Relaxed structures: Im-3m Na(100) on Pnma TiB(101)

5 cells of Na(100) on 4 of TiB(101), with [01-1] along [010]; the film is strained by +3.0% and +2.9% in the plane and −3.3% along its normal. The learned potential PET-MAD placed the film on the substrate, for up to three pairs of terminations. DFT then relaxed up to 6 Å on each side of the interface, with the rest of the substrate held and the rest of the film rigid, and the same atoms of each slab alone.

The interface (B64Na30Ti64), relaxed in r2SCAN+rVV10:
158
Lattice="-6.0944 0 0 -3.0472 -15.2254 0 0 0 38.4" pbc="T T F"
Ti -5.34 -9.265 6.689
Ti -2.292 -9.265 6.689
Ti -5.34 -1.653 6.689
Ti -2.292 -1.653 6.689
Ti -6.861 -14.567 7.154
Ti -3.814 -14.567 7.154
Ti -6.861 -6.954 7.154
Ti -3.814 -6.954 7.154
Ti -6.859 -11.417 7.961
Ti -3.812 -11.417 7.961
Ti -3.812 -3.804 7.961
Ti -0.765 -3.804 7.961
B -8.384 -13.189 8.26
B -5.336 -13.189 8.26
B -5.336 -5.576 8.26
B -2.289 -5.576 8.26
B -6.86 -9.072 8.428
B -3.813 -9.072 8.428
B -3.813 -1.459 8.428
B -0.765 -1.459 8.428
B -5.336 -9.918 8.937
B -2.289 -9.918 8.937
B -5.336 -2.305 8.937
B -2.289 -2.305 8.937
B -6.859 -13.428 9.18
B -3.812 -13.428 9.18
B -6.859 -5.815 9.18
B -3.812 -5.815 9.18
Ti -8.383 -15.204 9.426
Ti -5.336 -15.204 9.426
Ti -5.336 -7.591 9.426
Ti -2.289 -7.591 9.426
Ti -8.38 -12.04 10.299
Ti -5.333 -12.04 10.299
Ti -5.333 -4.427 10.299
Ti -2.286 -4.427 10.299
Ti -6.857 -9.649 10.706
Ti -3.809 -9.649 10.706
Ti -3.809 -2.036 10.706
Ti -0.762 -2.036 10.706
Ti -6.856 -14.132 11.604
Ti -3.808 -14.132 11.604
Ti -6.856 -6.519 11.604
Ti -3.808 -6.519 11.604
B -5.333 -8.289 11.85
B -2.286 -8.289 11.85
B -5.333 -0.676 11.85
B -2.286 -0.676 11.85
B -6.856 -11.803 12.062
B -3.809 -11.803 12.062
B -6.856 -4.19 12.062
B -3.809 -4.19 12.062
B -8.38 -12.642 12.572
B -5.333 -12.642 12.572
B -5.333 -5.029 12.572
B -2.285 -5.029 12.572
B -6.856 -8.541 12.792
B -3.809 -8.541 12.792
B -3.809 -0.928 12.792
B -0.762 -0.928 12.792
Ti -5.333 -10.313 13.048
Ti -2.285 -10.313 13.048
Ti -5.333 -2.7 13.048
Ti -2.285 -2.7 13.048
Ti -8.38 -14.785 13.94
Ti -5.333 -14.785 13.94
Ti -5.333 -7.172 13.94
Ti -2.285 -7.172 13.94
Ti -6.856 -12.383 14.344
Ti -3.809 -12.383 14.344
Ti -6.856 -4.771 14.344
Ti -3.809 -4.771 14.344
Ti -6.856 -9.243 15.236
Ti -3.809 -9.243 15.236
Ti -3.809 -1.63 15.236
Ti -0.762 -1.63 15.236
B -5.333 -11.028 15.505
B -2.285 -11.028 15.504
B -5.333 -3.416 15.504
B -2.286 -3.416 15.504
B -6.857 -14.517 15.688
B -3.81 -14.516 15.691
B -6.856 -6.904 15.691
B -3.809 -6.905 15.693
B -5.331 -7.738 16.196
B -2.287 -7.737 16.195
B -5.334 -0.124 16.192
B -2.285 -0.124 16.192
B -6.856 -11.271 16.456
B -3.809 -11.271 16.457
B -3.809 -3.659 16.455
B -0.762 -3.659 16.456
Ti -8.381 -13.036 16.726
Ti -5.333 -13.035 16.727
Ti -5.331 -5.424 16.728
Ti -2.287 -5.424 16.728
Ti -5.33 -9.888 17.561
Ti -2.287 -9.886 17.557
Ti -5.337 -2.274 17.557
Ti -2.282 -2.274 17.557
Ti -6.857 -15.156 17.933
Ti -3.81 -15.148 17.948
Ti -6.855 -7.545 17.938
Ti -3.809 -7.533 17.958
Ti -6.859 -11.992 18.926
Ti -3.809 -4.389 18.908
Ti -3.809 -12 18.986
Ti -6.857 -4.384 19.009
B -8.383 -13.775 19.191
B -5.334 -13.774 19.193
B -5.327 -6.166 19.204
B -2.29 -6.165 19.203
B -6.855 -9.671 19.403
B -3.808 -9.674 19.425
B -3.809 -2.066 19.406
B -0.762 -2.051 19.419
B -5.339 -10.446 19.731
B -2.276 -10.443 19.72
B -5.33 -2.827 19.724
B -2.288 -2.826 19.723
B -6.86 -14.136 19.92
B -6.856 -6.53 19.923
B -3.81 -14.122 19.967
B -3.808 -6.499 19.989
Ti -5.333 -8.152 20.308
Ti -2.28 -8.151 20.306
Ti -5.322 -0.531 20.294
Ti -2.296 -0.525 20.292
Na -3.792 -4.048 21.74
Na -6.719 -12.491 21.845
Na -3.758 -10.71 21.958
Na -0.791 -2.639 22.119
Na -6.824 -5.913 22.394
Na -3.692 -14.012 22.792
Na -6.802 -9.496 23.201
Na -3.756 -7.267 23.333
Na -3.735 -0.798 23.505
Na -5.356 -3.838 24.915
Na -2.46 -4.248 25.272
Na -6.684 -12.909 25.491
Na -3.641 -10.361 25.517
Na -0.698 -0.757 25.715
Na -6.608 -7.238 25.843
Na -3.598 -13.177 27.915
Na -6.645 -10.132 27.915
Na -3.598 -7.087 27.915
Na -6.645 -4.042 27.915
Na -3.598 -0.997 27.915
Na -6.657 -13.192 29.927
Na -3.61 -10.147 29.927
Na -6.657 -7.102 29.927
Na -3.61 -4.056 29.927
Na -0.563 -1.012 29.927
Na -3.61 -13.188 31.947
Na -6.657 -10.143 31.947
Na -3.61 -7.098 31.947
Na -6.657 -4.053 31.947
Na -3.61 -1.007 31.947

The strained slab of Im-3m Na(100) alone (Na30), relaxed in r2SCAN+rVV10:
30
Lattice="-6.0944 0 0 -3.0472 -15.2254 0 0 0 24" pbc="T T F"
Na -6.658 -13.212 6.967
Na -3.601 -10.162 6.962
Na -6.654 -7.112 6.959
Na -3.605 -4.053 6.959
Na -0.556 -1.012 6.972
Na -3.611 -13.196 9.017
Na -6.646 -10.159 8.999
Na -3.612 -7.106 8.997
Na -6.657 -4.068 9.003
Na -3.606 -1.023 9.017
Na -6.655 -13.202 10.988
Na -3.601 -10.149 10.988
Na -6.659 -7.117 10.984
Na -3.61 -4.072 10.993
Na -0.557 -1.026 10.988
Na -3.603 -13.2 13.009
Na -6.651 -10.155 13.009
Na -3.603 -7.11 13.009
Na -6.651 -4.065 13.009
Na -3.603 -1.02 13.009
Na -6.663 -13.215 15.021
Na -3.616 -10.17 15.021
Na -6.663 -7.125 15.021
Na -3.615 -4.08 15.021
Na -0.568 -1.035 15.021
Na -3.615 -13.211 17.041
Na -6.662 -10.166 17.041
Na -3.615 -7.121 17.041
Na -6.663 -4.076 17.041
Na -3.615 -1.031 17.041

The interface (B64Na30Ti64), relaxed in r2SCAN+rVV10:
158
Lattice="-6.0944 0 0 -3.0472 -15.2254 0 0 0 38.4" pbc="T T F"
Ti -6.86 -11.387 6.586
Ti -3.813 -11.387 6.586
Ti -3.813 -3.774 6.586
Ti -0.765 -3.774 6.586
B -8.384 -12.974 6.903
B -5.337 -12.974 6.903
B -5.337 -5.361 6.903
B -2.289 -5.361 6.903
B -6.858 -9.093 7.141
B -3.81 -9.093 7.141
B -3.81 -1.481 7.141
B -0.763 -1.481 7.141
B -5.334 -9.806 7.359
B -2.287 -9.806 7.359
B -5.334 -2.193 7.359
B -2.287 -2.193 7.359
B -6.858 -13.378 7.618
B -3.811 -13.378 7.618
B -6.858 -5.765 7.618
B -3.811 -5.765 7.618
Ti -8.381 -15.149 7.807
Ti -5.334 -15.149 7.807
Ti -5.334 -7.536 7.807
Ti -2.287 -7.536 7.807
Ti -8.383 -11.989 8.912
Ti -5.335 -11.989 8.912
Ti -5.335 -4.376 8.912
Ti -2.288 -4.376 8.912
Ti -6.858 -9.643 9.281
Ti -3.811 -9.643 9.281
Ti -3.811 -2.03 9.281
Ti -0.763 -2.03 9.281
Ti -6.857 -14.13 10.106
Ti -3.81 -14.13 10.106
Ti -6.857 -6.517 10.106
Ti -3.81 -6.517 10.106
B -5.334 -8.272 10.38
B -2.287 -8.272 10.38
B -5.334 -0.66 10.38
B -2.287 -0.66 10.38
B -6.858 -11.819 10.633
B -3.811 -11.819 10.633
B -6.858 -4.206 10.633
B -3.811 -4.206 10.633
B -8.381 -12.655 11.133
B -5.334 -12.655 11.133
B -5.334 -5.043 11.133
B -2.287 -5.043 11.133
B -6.858 -8.522 11.326
B -3.811 -8.522 11.326
B -3.811 -0.909 11.326
B -0.764 -0.909 11.326
Ti -5.333 -10.313 11.586
Ti -2.285 -10.313 11.586
Ti -5.333 -2.7 11.586
Ti -2.285 -2.7 11.586
Ti -8.38 -14.785 12.478
Ti -5.333 -14.785 12.478
Ti -5.333 -7.172 12.478
Ti -2.285 -7.172 12.478
Ti -6.856 -12.383 12.882
Ti -3.809 -12.383 12.882
Ti -6.856 -4.771 12.882
Ti -3.809 -4.771 12.882
Ti -6.856 -9.243 13.774
Ti -3.809 -9.243 13.774
Ti -3.809 -1.63 13.774
Ti -0.762 -1.63 13.774
B -5.333 -11.015 14.03
B -2.285 -11.015 14.03
B -5.333 -3.402 14.03
B -2.285 -3.402 14.03
B -6.856 -14.526 14.25
B -3.809 -14.526 14.25
B -6.856 -6.914 14.25
B -3.809 -6.914 14.25
B -5.333 -7.752 14.756
B -2.285 -7.752 14.756
B -5.333 -0.14 14.759
B -2.286 -0.14 14.758
B -6.856 -11.263 14.972
B -3.809 -11.264 14.972
B -3.809 -3.65 14.973
B -0.762 -3.65 14.972
Ti -8.379 -13.037 15.238
Ti -5.335 -13.037 15.237
Ti -5.334 -5.424 15.235
Ti -2.284 -5.424 15.235
Ti -5.333 -9.9 16.122
Ti -2.285 -9.9 16.123
Ti -5.333 -2.29 16.129
Ti -2.288 -2.29 16.128
Ti -6.859 -15.127 16.532
Ti -3.811 -15.129 16.529
Ti -6.857 -7.516 16.523
Ti -3.811 -7.515 16.523
Ti -6.859 -11.957 17.424
Ti -3.81 -11.955 17.418
Ti -6.858 -4.347 17.421
Ti -3.812 -4.346 17.42
B -2.287 -6.123 17.649
B -8.382 -13.734 17.664
B -5.339 -13.736 17.657
B -5.336 -6.125 17.651
B -6.855 -9.637 17.904
B -3.809 -9.635 17.899
B -3.811 -2.03 17.919
B -0.764 -2.032 17.909
B -5.332 -10.467 18.399
B -2.284 -10.469 18.401
B -5.331 -2.865 18.411
B -2.29 -2.865 18.41
B -6.864 -13.965 18.581
B -3.814 -13.967 18.555
B -6.86 -6.364 18.56
B -3.811 -6.353 18.55
Ti -5.33 -8.132 18.892
Ti -2.294 -8.136 18.879
Ti -5.342 -0.529 18.891
Ti -2.287 -0.527 18.889
Ti -8.412 -12.62 19.722
Ti -5.322 -12.628 19.701
Ti -5.34 -5.046 19.712
Ti -2.288 -5.04 19.709
Ti -6.842 -10.326 20.119
Ti -3.802 -10.299 20.113
Ti -0.761 -2.75 20.113
Ti -3.808 -2.703 20.152
Na -6.953 -14.603 21.757
Na -6.999 -7.45 21.76
Na -0.911 -0.331 22
Na -3.861 -5.346 22.597
Na -4.242 -12.159 22.717
Na -4.037 -8.65 22.94
Na -6.899 -4.14 23.052
Na -7.243 -11.035 23.278
Na -3.857 -2.058 23.643
Na -8.879 -14.303 24.808
Na -6.884 -7.646 25.453
Na -6 -13.768 25.651
Na -3.76 -10.713 25.928
Na -0.868 -2.06 25.856
Na -3.778 -4.905 25.965
Na -3.729 -13.912 28.043
Na -6.776 -10.867 28.043
Na -3.729 -7.822 28.043
Na -6.776 -4.777 28.043
Na -3.729 -1.732 28.043
Na -6.788 -13.927 30.055
Na -3.741 -10.882 30.055
Na -6.788 -7.837 30.055
Na -3.741 -4.792 30.055
Na -0.694 -1.747 30.055
Na -3.741 -13.923 32.075
Na -6.788 -10.878 32.075
Na -3.741 -7.833 32.075
Na -6.788 -4.788 32.075
Na -3.741 -1.743 32.075

The interface (B64Na30Ti64), relaxed in r2SCAN+rVV10:
158
Lattice="-6.0944 0 0 -3.0472 -15.2254 0 0 0 38.4" pbc="T T F"
Ti -6.864 -14.519 6.563
Ti -3.817 -14.519 6.563
Ti -6.864 -6.906 6.563
Ti -3.817 -6.906 6.563
Ti -6.859 -11.384 7.385
Ti -3.812 -11.384 7.385
Ti -3.812 -3.772 7.385
Ti -0.765 -3.772 7.385
B -8.384 -13.153 7.591
B -5.336 -13.153 7.591
B -5.336 -5.541 7.591
B -2.289 -5.541 7.591
B -6.857 -9.021 7.823
B -3.81 -9.021 7.823
B -3.81 -1.408 7.823
B -0.763 -1.408 7.823
B -5.335 -9.804 8.116
B -2.288 -9.804 8.116
B -5.335 -2.191 8.116
B -2.288 -2.191 8.116
B -6.859 -13.398 8.531
B -3.812 -13.398 8.531
B -6.859 -5.786 8.531
B -3.812 -5.786 8.531
Ti -8.382 -15.175 8.787
Ti -5.335 -15.175 8.787
Ti -5.334 -7.562 8.787
Ti -2.287 -7.562 8.787
Ti -8.381 -12.026 9.663
Ti -5.334 -12.026 9.663
Ti -5.334 -4.413 9.663
Ti -2.287 -4.413 9.663
Ti -6.857 -9.648 10.052
Ti -3.81 -9.648 10.052
Ti -3.81 -2.035 10.052
Ti -0.762 -2.035 10.052
Ti -6.856 -14.125 10.963
Ti -3.809 -14.125 10.963
Ti -6.856 -6.512 10.963
Ti -3.809 -6.512 10.963
B -5.333 -8.291 11.193
B -2.285 -8.291 11.193
B -5.333 -0.679 11.193
B -2.285 -0.679 11.193
B -6.857 -11.804 11.429
B -3.809 -11.804 11.429
B -6.857 -4.191 11.429
B -3.809 -4.191 11.429
B -8.38 -12.642 11.921
B -5.333 -12.642 11.921
B -5.333 -5.029 11.921
B -2.285 -5.029 11.921
B -6.856 -8.541 12.141
B -3.809 -8.541 12.141
B -3.809 -0.928 12.141
B -0.762 -0.928 12.141
Ti -5.333 -10.313 12.397
Ti -2.285 -10.313 12.397
Ti -5.333 -2.7 12.397
Ti -2.285 -2.7 12.397
Ti -8.38 -14.785 13.289
Ti -5.333 -14.785 13.289
Ti -5.333 -7.172 13.289
Ti -2.285 -7.172 13.289
Ti -6.856 -12.383 13.692
Ti -3.809 -12.383 13.692
Ti -6.856 -4.771 13.692
Ti -3.809 -4.771 13.692
Ti -6.856 -9.243 14.585
Ti -3.809 -9.243 14.585
Ti -3.809 -1.63 14.585
Ti -0.762 -1.63 14.585
B -5.333 -11.015 14.84
B -2.285 -11.015 14.84
B -5.333 -3.402 14.84
B -2.285 -3.402 14.84
B -6.856 -14.526 15.06
B -3.809 -14.526 15.06
B -6.856 -6.914 15.06
B -3.809 -6.914 15.06
B -5.333 -7.753 15.565
B -2.285 -7.753 15.565
B -5.333 -0.137 15.559
B -2.286 -0.137 15.559
B -6.857 -11.262 15.8
B -3.809 -11.262 15.8
B -3.809 -3.651 15.792
B -0.762 -3.651 15.79
Ti -8.379 -13.037 16.041
Ti -5.334 -13.036 16.041
Ti -5.334 -5.428 16.026
Ti -2.285 -5.428 16.026
Ti -5.334 -2.287 16.94
Ti -2.284 -2.288 16.94
Ti -5.332 -9.901 16.953
Ti -2.286 -9.901 16.953
Ti -6.856 -15.142 17.325
Ti -3.809 -15.148 17.322
Ti -6.856 -7.52 17.336
Ti -3.809 -7.52 17.339
Ti -6.856 -4.351 18.197
Ti -3.809 -4.346 18.213
Ti -6.856 -11.96 18.289
Ti -3.809 -11.966 18.281
B -8.379 -13.755 18.435
B -5.334 -13.755 18.436
B -5.332 -6.117 18.438
B -2.286 -6.116 18.438
B -6.857 -9.644 18.802
B -3.809 -9.645 18.822
B -3.809 -2.055 18.8
B -0.762 -2.067 18.794
B -5.33 -10.454 19.207
B -2.289 -10.454 19.207
B -5.333 -2.872 19.172
B -2.285 -2.872 19.171
B -6.856 -14.01 19.341
B -3.809 -14.029 19.334
B -6.857 -6.35 19.361
B -3.809 -6.35 19.355
Ti -5.336 -8.096 19.629
Ti -2.282 -8.096 19.628
Ti -5.327 -0.532 19.622
Ti -2.291 -0.532 19.623
Ti -5.34 -5.011 20.435
Ti -2.276 -5.009 20.435
Ti -8.408 -12.829 20.51
Ti -5.304 -12.826 20.51
Na -6.859 -10.336 21.451
Na -3.808 -9.977 21.671
Na -3.808 -2.487 21.669
Na -6.866 -7.099 22.491
Na -0.758 -0.309 22.543
Na -6.85 -14.431 23.208
Na -0.757 -3.624 23.439
Na -3.813 -6.118 23.463
Na -3.788 -12.299 23.917
Na -6.775 -9.677 24.503
Na -3.793 -2.755 25.493
Na -3.742 -9.026 25.894
Na -6.833 -6.198 25.998
Na -0.734 -0.183 25.971
Na -6.838 -12.537 26.113
Na -3.78 -12.255 28.06
Na -6.828 -9.209 28.06
Na -3.78 -6.164 28.06
Na -0.733 -3.119 28.06
Na -3.78 -0.074 28.06
Na -6.84 -12.269 30.072
Na -3.792 -9.224 30.072
Na -6.84 -6.179 30.072
Na -3.792 -3.134 30.072
Na -0.745 -0.089 30.072
Na -3.792 -12.265 32.092
Na -6.839 -9.22 32.092
Na -3.792 -6.175 32.092
Na -0.745 -3.13 32.092
Na -3.792 -0.085 32.092
